Relaxed surfaces of Sr7Bi2O12 (R32)

Miller indices refer to the conventional cell with roughly a = 9.9 Å, c = 11.9 Å. A slab's termination, or an adsorbate's site, needn't be the most stable one. Unless it was free, the lattice is the bulk crystal's, which may come from another functional.

A (01-12) slab with H added as an adsorbate (8 Bi, 1 H, 48 O and 28 Sr atoms, net moment 1 μB), relaxed in r2SCAN with the first 45 atoms held:
85
Lattice="7.0053 0 0 0 19.9691 0 0 0 25.2265" pbc="T T F"
Sr 6.685 14.245 6.562
Sr 3.234 6.486 6.738
Sr 6.811 18.502 6.802
O 5.84 1.068 7.16
O 2.336 3.949 7.262
O 5.616 11.612 7.306
O 1.79 13.656 7.251
O 0.563 16.365 7.432
O 4.384 8.314 7.726
O 4.703 18.242 7.824
O 1.259 6.745 7.886
Sr 0.962 1.975 8.208
Sr 4.458 3.311 8.407
Sr 0.883 11.625 8.414
Bi 5.046 10.028 8.664
Sr 4.143 13.167 8.658
Bi 5.031 0.074 8.788
O 3.072 0.734 8.825
O 6.651 4.287 8.842
O 3.085 10.757 8.911
O 6.414 14.282 8.904
Bi 1.515 15.017 8.911
O 3.448 15.687 8.912
Bi 1.653 5.015 8.995
O 3.717 5.686 8.952
O 0.038 9.351 8.994
O 0.192 19.293 9.002
Sr 5.832 6.78 9.521
Sr 2.4 18.2 9.577
Sr 2.359 8.182 9.664
Sr 5.592 16.641 9.681
O 5.596 1.699 10.068
O 2.028 3.237 10.089
O 1.954 13.284 10.074
O 5.573 11.647 10.162
O 0.978 16.265 10.482
O 4.626 8.942 10.584
O 4.629 18.929 10.642
O 1.068 6.122 10.68
Sr 3.283 1.594 11.363
Sr 6.785 3.697 11.363
Sr 6.785 9.861 11.363
Sr 3.283 11.362 11.363
Sr 6.785 13.482 11.363
Sr 6.785 19.901 11.363
O 5.514 6.061 12.048
O 1.953 8.933 12.139
O 1.925 18.898 12.104
O 5.531 16.227 12.153
O 4.582 3.169 12.627
O 4.588 13.24 12.619
O 1.002 1.674 12.663
O 0.922 11.689 12.69
Sr 0.895 16.645 13.021
Sr 4.29 8.14 13.104
Sr 0.78 6.653 13.188
Sr 4.164 18.159 13.153
Bi 4.922 4.941 13.724
O 6.454 9.321 13.706
Bi 4.931 15.009 13.718
O 2.995 15.642 13.659
O 6.338 19.346 13.695
O 2.862 5.528 13.756
O 3.531 10.754 13.843
Bi 1.524 0.031 13.945
O 6.936 4.236 13.89
O 0.02 14.343 13.9
O 3.484 0.676 13.953
Bi 1.578 9.838 14.032
Sr 2.31 13.195 14.186
Sr 5.732 11.715 14.336
Sr 2.098 3.214 14.372
Sr 5.606 1.923 14.504
O 5.319 6.655 14.854
O 2.263 8.053 14.915
O 1.739 18.196 14.936
O 5.697 16.561 15.134
O 4.594 13.732 15.43
O 4.249 3.869 15.479
O 0.713 1.046 15.573
Sr 6.626 18.582 15.893
Sr 3.37 6.296 16.011
O 0.684 12.449 16.082
Sr 6.572 14.583 16.271
H 1.025 11.799 16.701

A (01-12) slab (8 Bi, 48 O and 28 Sr atoms), relaxed in r2SCAN with the first 45 atoms held:
84
Lattice="7.0053 0 0 0 19.9691 0 0 0 25.2265" pbc="T T F"
Sr 6.685 14.245 6.562
Sr 3.234 6.486 6.738
Sr 6.811 18.502 6.802
O 5.84 1.068 7.16
O 2.336 3.949 7.262
O 5.616 11.612 7.306
O 1.79 13.656 7.251
O 0.563 16.365 7.432
O 4.384 8.314 7.726
O 4.703 18.242 7.824
O 1.259 6.745 7.886
Sr 0.962 1.975 8.208
Sr 4.458 3.311 8.407
Sr 0.883 11.625 8.414
Bi 5.046 10.028 8.664
Sr 4.143 13.167 8.658
Bi 5.031 0.074 8.788
O 3.072 0.734 8.825
O 6.651 4.287 8.842
O 3.085 10.757 8.911
O 6.414 14.282 8.904
Bi 1.515 15.017 8.911
O 3.448 15.687 8.912
Bi 1.653 5.015 8.995
O 3.717 5.686 8.952
O 0.038 9.351 8.994
O 0.192 19.293 9.002
Sr 5.832 6.78 9.521
Sr 2.4 18.2 9.577
Sr 2.359 8.182 9.664
Sr 5.592 16.641 9.681
O 5.596 1.699 10.068
O 2.028 3.237 10.089
O 1.954 13.284 10.074
O 5.573 11.647 10.162
O 0.978 16.265 10.482
O 4.626 8.942 10.584
O 4.629 18.929 10.642
O 1.068 6.122 10.68
Sr 3.283 1.594 11.363
Sr 6.785 3.697 11.363
Sr 6.785 9.861 11.363
Sr 3.283 11.362 11.363
Sr 6.785 13.482 11.363
Sr 6.785 19.901 11.363
O 5.498 6.123 12.047
O 1.94 8.943 12.142
O 1.937 18.929 12.085
O 5.588 16.265 12.244
O 4.537 3.238 12.637
O 0.992 11.648 12.564
O 0.969 1.7 12.658
O 4.612 13.284 12.654
Sr 0.974 16.641 13.046
Sr 4.207 8.182 13.062
Sr 4.165 18.201 13.149
Sr 0.734 6.78 13.206
Bi 4.912 5.016 13.731
O 6.527 9.351 13.732
O 6.373 19.294 13.724
O 2.848 5.686 13.774
O 3.481 10.758 13.816
O 0.15 14.282 13.826
Bi 5.049 15.018 13.815
O 3.117 15.688 13.813
Bi 1.533 0.074 13.938
O 3.493 0.735 13.902
O 6.92 4.287 13.885
Bi 1.519 10.027 14.062
Sr 2.422 13.166 14.073
Sr 2.107 3.311 14.319
Sr 5.683 11.625 14.314
Sr 5.603 1.976 14.518
O 5.306 6.746 14.841
O 1.86 18.243 14.904
O 2.181 8.313 14.999
O 6 16.368 15.295
O 0.949 11.607 15.422
O 4.229 3.949 15.465
O 4.772 13.658 15.476
O 0.724 1.069 15.567
Sr 6.758 18.505 15.925
Sr 3.331 6.485 15.988
Sr 6.879 14.252 16.168

A (01-12) slab (8 Bi, 48 O and 28 Sr atoms), relaxed in HSE06+D4 with the first 45 atoms held:
84
Lattice="7.0053 0 0 0 19.9691 0 0 0 25.2265" pbc="T T F"
Sr 6.685 14.245 6.562
Sr 3.234 6.486 6.738
Sr 6.811 18.502 6.802
O 5.84 1.068 7.16
O 2.336 3.949 7.262
O 5.616 11.612 7.306
O 1.79 13.656 7.251
O 0.563 16.365 7.432
O 4.384 8.314 7.726
O 4.703 18.242 7.824
O 1.259 6.745 7.886
Sr 0.962 1.975 8.208
Sr 4.458 3.311 8.407
Sr 0.883 11.625 8.414
Bi 5.046 10.028 8.664
Sr 4.143 13.167 8.658
Bi 5.031 0.074 8.788
O 3.072 0.734 8.825
O 6.651 4.287 8.842
O 3.085 10.757 8.911
O 6.414 14.282 8.904
Bi 1.515 15.017 8.911
O 3.448 15.687 8.912
Bi 1.653 5.015 8.995
O 3.717 5.686 8.952
O 0.038 9.351 8.994
O 0.192 19.293 9.002
Sr 5.832 6.78 9.521
Sr 2.4 18.2 9.577
Sr 2.359 8.182 9.664
Sr 5.592 16.641 9.681
O 5.596 1.699 10.068
O 2.028 3.237 10.089
O 1.954 13.284 10.074
O 5.573 11.647 10.162
O 0.978 16.265 10.482
O 4.626 8.942 10.584
O 4.629 18.929 10.642
O 1.068 6.122 10.68
Sr 3.283 1.594 11.363
Sr 6.785 3.697 11.363
Sr 6.785 9.861 11.363
Sr 3.283 11.362 11.363
Sr 6.785 13.482 11.363
Sr 6.785 19.901 11.363
O 5.48 6.104 12.029
O 1.931 8.941 12.12
O 1.918 18.921 12.089
O 5.569 16.244 12.216
O 1.001 11.642 12.541
O 0.992 1.679 12.638
O 4.543 3.234 12.605
O 4.612 13.279 12.638
Sr 4.209 8.183 13.028
Sr 0.962 16.632 13.012
Sr 4.164 18.198 13.102
Sr 0.733 6.762 13.156
Bi 4.888 5.003 13.686
O 2.831 5.648 13.721
O 6.537 9.361 13.699
O 3.089 15.663 13.744
O 6.35 19.321 13.677
O 3.476 10.739 13.785
O 0.116 14.305 13.829
Bi 5.003 15.008 13.754
Bi 1.526 0.066 13.911
O 3.476 0.698 13.887
O 6.889 4.285 13.852
Bi 1.522 10.006 14.015
Sr 2.383 13.14 14.062
Sr 2.072 3.312 14.289
Sr 5.678 11.619 14.318
Sr 5.575 1.976 14.478
O 5.261 6.72 14.79
O 2.169 8.298 14.934
O 1.788 18.246 14.881
O 5.898 16.411 15.219
O 4.209 3.936 15.396
O 0.967 11.52 15.365
O 4.749 13.691 15.426
O 0.703 1.066 15.508
Sr 6.684 18.538 15.848
Sr 3.293 6.479 15.914
Sr 6.79 14.412 16.133

A (01-12) slab with H added as an adsorbate (8 Bi, 1 H, 48 O and 28 Sr atoms, net moment 1 μB), relaxed in HSE06+D4 with the first 45 atoms held:
85
Lattice="7.0053 0 0 0 19.9691 0 0 0 25.2265" pbc="T T F"
Sr 6.685 14.245 6.562
Sr 3.234 6.486 6.738
Sr 6.811 18.502 6.802
O 5.84 1.068 7.16
O 2.336 3.949 7.262
O 5.616 11.612 7.306
O 1.79 13.656 7.251
O 0.563 16.365 7.432
O 4.384 8.314 7.726
O 4.703 18.242 7.824
O 1.259 6.745 7.886
Sr 0.962 1.975 8.208
Sr 4.458 3.311 8.407
Sr 0.883 11.625 8.414
Bi 5.046 10.028 8.664
Sr 4.143 13.167 8.658
Bi 5.031 0.074 8.788
O 3.072 0.734 8.825
O 6.651 4.287 8.842
O 3.085 10.757 8.911
O 6.414 14.282 8.904
Bi 1.515 15.017 8.911
O 3.448 15.687 8.912
Bi 1.653 5.015 8.995
O 3.717 5.686 8.952
O 0.038 9.351 8.994
O 0.192 19.293 9.002
Sr 5.832 6.78 9.521
Sr 2.4 18.2 9.577
Sr 2.359 8.182 9.664
Sr 5.592 16.641 9.681
O 5.596 1.699 10.068
O 2.028 3.237 10.089
O 1.954 13.284 10.074
O 5.573 11.647 10.162
O 0.978 16.265 10.482
O 4.626 8.942 10.584
O 4.629 18.929 10.642
O 1.068 6.122 10.68
Sr 3.283 1.594 11.363
Sr 6.785 3.697 11.363
Sr 6.785 9.861 11.363
Sr 3.283 11.362 11.363
Sr 6.785 13.482 11.363
Sr 6.785 19.901 11.363
O 5.498 6.052 12.036
O 1.944 8.934 12.116
O 5.517 16.232 12.132
O 1.906 18.9 12.103
O 1.014 1.658 12.643
O 4.597 3.169 12.596
O 4.588 13.254 12.588
O 0.922 11.68 12.677
Sr 0.897 16.635 12.987
Sr 0.786 6.63 13.143
Sr 4.294 8.137 13.076
Sr 4.162 18.166 13.1
O 2.992 15.633 13.608
Bi 4.902 4.929 13.682
O 2.849 5.492 13.701
O 6.46 9.339 13.692
Bi 4.916 15.016 13.67
O 6.321 19.37 13.661
O 3.511 10.753 13.822
O 7.005 14.362 13.849
Bi 1.513 0.029 13.919
O 3.461 0.661 13.93
O 6.911 4.243 13.86
Bi 1.575 9.832 13.99
Sr 2.297 13.205 14.143
Sr 2.065 3.208 14.343
Sr 5.713 11.724 14.298
Sr 5.583 1.917 14.468
O 5.271 6.631 14.808
O 2.251 8.051 14.86
O 1.69 18.209 14.904
O 5.665 16.552 15.078
O 4.23 3.861 15.413
O 4.589 13.749 15.364
O 0.702 1.055 15.515
Sr 6.581 18.572 15.822
Sr 3.328 6.285 15.936
O 0.676 12.471 16.033
Sr 6.557 14.594 16.201
H 1.01 11.826 16.656
